Relaxed structures: Im-3m Na(100) on P4/mmm MnGa(001)

4 cells of Na(100) on 9 of MnGa(001), with [010] along [100]; the film is strained by −0.8% and −0.8% in the plane and +1.6% along its normal. The learned potential PET-MAD placed the film on the substrate, for up to three pairs of terminations. DFT then relaxed up to 6 Å on each side of the interface, with the rest of the substrate held and the rest of the film rigid, and the same atoms of each slab alone.

The interface (Ga36Mn36Na24), relaxed in r2SCAN+rVV10:
96
Lattice="8.2978 0 0 0 8.2978 0 0 0 40.32" pbc="T T F"
Ga 1.383 1.383 7.395
Ga 4.149 1.383 7.395
Ga 6.915 1.383 7.395
Ga 1.383 4.149 7.395
Ga 4.149 4.149 7.395
Ga 6.915 4.149 7.395
Ga 1.383 6.915 7.395
Ga 4.149 6.915 7.395
Ga 6.915 6.915 7.395
Mn 0 0 9.216
Mn 2.766 0 9.216
Mn 5.532 0 9.216
Mn 0 2.766 9.216
Mn 2.766 2.766 9.216
Mn 5.532 2.766 9.216
Mn 0 5.532 9.216
Mn 2.766 5.532 9.216
Mn 5.532 5.532 9.216
Ga 1.383 1.383 11.037
Ga 4.149 1.383 11.037
Ga 6.915 1.383 11.037
Ga 1.383 4.149 11.037
Ga 4.149 4.149 11.037
Ga 6.915 4.149 11.037
Ga 1.383 6.915 11.037
Ga 4.149 6.915 11.037
Ga 6.915 6.915 11.037
Mn 0 0 12.857
Mn 2.766 0 12.857
Mn 5.532 0 12.857
Mn 0 2.766 12.857
Mn 2.766 2.766 12.857
Mn 5.532 2.766 12.857
Mn 0 5.532 12.857
Mn 2.766 5.532 12.857
Mn 5.532 5.532 12.857
Ga 1.383 1.383 14.678
Ga 4.149 1.383 14.678
Ga 6.915 1.383 14.678
Ga 1.383 4.149 14.678
Ga 4.149 4.149 14.678
Ga 6.915 4.149 14.678
Ga 1.383 6.915 14.678
Ga 4.149 6.915 14.678
Ga 6.915 6.915 14.678
Mn 0.003 0.001 16.497
Mn 2.766 0.001 16.488
Mn 5.529 0.001 16.498
Mn 0.005 2.765 16.494
Mn 2.766 2.765 16.494
Mn 5.528 2.765 16.494
Mn 0.005 5.534 16.494
Mn 2.766 5.534 16.494
Mn 5.528 5.534 16.494
Ga 1.396 1.378 18.323
Ga 4.136 1.379 18.322
Ga 6.916 1.383 18.299
Ga 1.396 4.151 18.312
Ga 4.137 4.151 18.311
Ga 6.916 4.151 18.28
Ga 1.396 6.922 18.324
Ga 4.136 6.921 18.323
Ga 6.916 6.917 18.3
Mn 5.549 0.002 20.127
Mn 8.281 0.002 20.138
Mn 5.549 2.788 20.092
Mn 8.282 2.787 20.094
Mn 5.548 5.513 20.095
Mn 8.283 5.514 20.098
Mn 2.768 2.771 20.2
Mn 2.768 5.532 20.203
Mn 2.768 0.003 20.28
Na 0.932 1.627 22.686
Na 4.649 1.618 22.685
Na 0.921 6.704 22.69
Na 4.665 6.712 22.69
Na 6.936 4.159 22.908
Na 2.806 4.172 23.28
Na 6.948 0.039 24.693
Na 2.795 0.023 25.176
Na 0.662 2.414 26.439
Na 4.942 2.409 26.442
Na 0.653 5.953 26.444
Na 4.952 5.954 26.443
Na 2.804 0.034 28.889
Na 6.953 0.034 28.889
Na 2.804 4.183 28.889
Na 6.953 4.183 28.889
Na 0.721 2.098 30.999
Na 4.87 2.098 30.999
Na 0.721 6.247 30.999
Na 4.87 6.247 30.999
Na 2.797 0.027 33.139
Na 6.946 0.027 33.139
Na 2.797 4.176 33.139
Na 6.946 4.176 33.139

The strained slab of Im-3m Na(100) alone (Na24), relaxed in r2SCAN+rVV10:
24
Lattice="8.2978 0 0 0 8.2978 0 0 0 24" pbc="T T F"
Na 0.74 2.104 6.601
Na 4.893 2.11 6.601
Na 0.738 6.253 6.604
Na 4.891 6.261 6.605
Na 2.813 0.034 8.745
Na 2.816 4.18 8.744
Na 6.963 4.18 8.748
Na 6.963 0.034 8.751
Na 0.739 2.107 10.908
Na 4.885 2.107 10.908
Na 0.74 6.253 10.906
Na 4.886 6.255 10.907
Na 2.812 0.033 13.073
Na 6.961 0.033 13.073
Na 2.812 4.182 13.073
Na 6.961 4.182 13.073
Na 0.729 2.097 15.182
Na 4.878 2.097 15.182
Na 0.729 6.246 15.182
Na 4.878 6.246 15.182
Na 2.805 0.026 17.323
Na 6.954 0.026 17.323
Na 2.805 4.175 17.323
Na 6.954 4.175 17.323

The interface (Ga36Mn36Na24), relaxed in r2SCAN+rVV10:
96
Lattice="8.2978 0 0 0 8.2978 0 0 0 38.4" pbc="T T F"
Mn 0 0 6.584
Mn 2.766 0 6.584
Mn 5.532 0 6.584
Mn 0 2.766 6.584
Mn 2.766 2.766 6.584
Mn 5.532 2.766 6.584
Mn 0 5.532 6.584
Mn 2.766 5.532 6.584
Mn 5.532 5.532 6.584
Ga 1.383 1.383 8.405
Ga 4.149 1.383 8.405
Ga 6.915 1.383 8.405
Ga 1.383 4.149 8.405
Ga 4.149 4.149 8.405
Ga 6.915 4.149 8.405
Ga 1.383 6.915 8.405
Ga 4.149 6.915 8.405
Ga 6.915 6.915 8.405
Mn 0 0 10.226
Mn 2.766 0 10.226
Mn 5.532 0 10.226
Mn 0 2.766 10.226
Mn 2.766 2.766 10.226
Mn 5.532 2.766 10.226
Mn 0 5.532 10.226
Mn 2.766 5.532 10.226
Mn 5.532 5.532 10.226
Ga 1.383 1.383 12.046
Ga 4.149 1.383 12.046
Ga 6.915 1.383 12.046
Ga 1.383 4.149 12.046
Ga 4.149 4.149 12.046
Ga 6.915 4.149 12.046
Ga 1.383 6.915 12.046
Ga 4.149 6.915 12.046
Ga 6.915 6.915 12.046
Mn 0 0 13.867
Mn 2.766 0 13.867
Mn 5.532 0 13.867
Mn 0 2.766 13.867
Mn 2.766 2.766 13.867
Mn 5.532 2.766 13.867
Mn 0 5.532 13.867
Mn 2.766 5.532 13.867
Mn 5.532 5.532 13.867
Ga 1.395 1.393 15.685
Ga 4.149 1.394 15.693
Ga 6.903 1.393 15.685
Ga 1.397 4.149 15.695
Ga 4.149 4.149 15.708
Ga 6.901 4.149 15.695
Ga 1.395 6.906 15.685
Ga 4.149 6.904 15.694
Ga 6.903 6.906 15.685
Mn 0.001 0.001 17.431
Mn 2.778 0.001 17.479
Mn 5.52 0.001 17.479
Mn 0.001 2.773 17.472
Mn 2.773 2.768 17.532
Mn 5.526 2.768 17.53
Mn 0.001 5.526 17.472
Mn 2.773 5.531 17.531
Mn 5.526 5.531 17.53
Ga 1.347 1.345 19.311
Ga 6.952 1.344 19.31
Ga 1.346 6.955 19.309
Ga 6.953 6.955 19.309
Ga 4.151 1.347 19.404
Ga 1.333 4.15 19.372
Ga 6.965 4.15 19.371
Ga 4.15 6.953 19.402
Ga 4.15 4.15 19.455
Na 2.483 2.577 21.659
Na 5.827 2.575 21.661
Na 2.478 5.729 21.657
Na 5.822 5.728 21.657
Na 0.004 0.007 21.869
Na 4.154 0.003 22.387
Na 0.005 4.16 23.156
Na 4.158 4.165 24.267
Na 1.929 1.809 25.272
Na 6.393 1.813 25.279
Na 1.93 6.522 25.273
Na 6.397 6.524 25.272
Na 0.015 0.02 27.773
Na 4.164 0.02 27.773
Na 0.015 4.169 27.773
Na 4.164 4.169 27.773
Na 2.081 2.084 29.883
Na 6.23 2.084 29.883
Na 2.081 6.233 29.883
Na 6.23 6.233 29.883
Na 0.008 0.013 32.023
Na 4.157 0.013 32.023
Na 0.008 4.162 32.023
Na 4.157 4.162 32.023
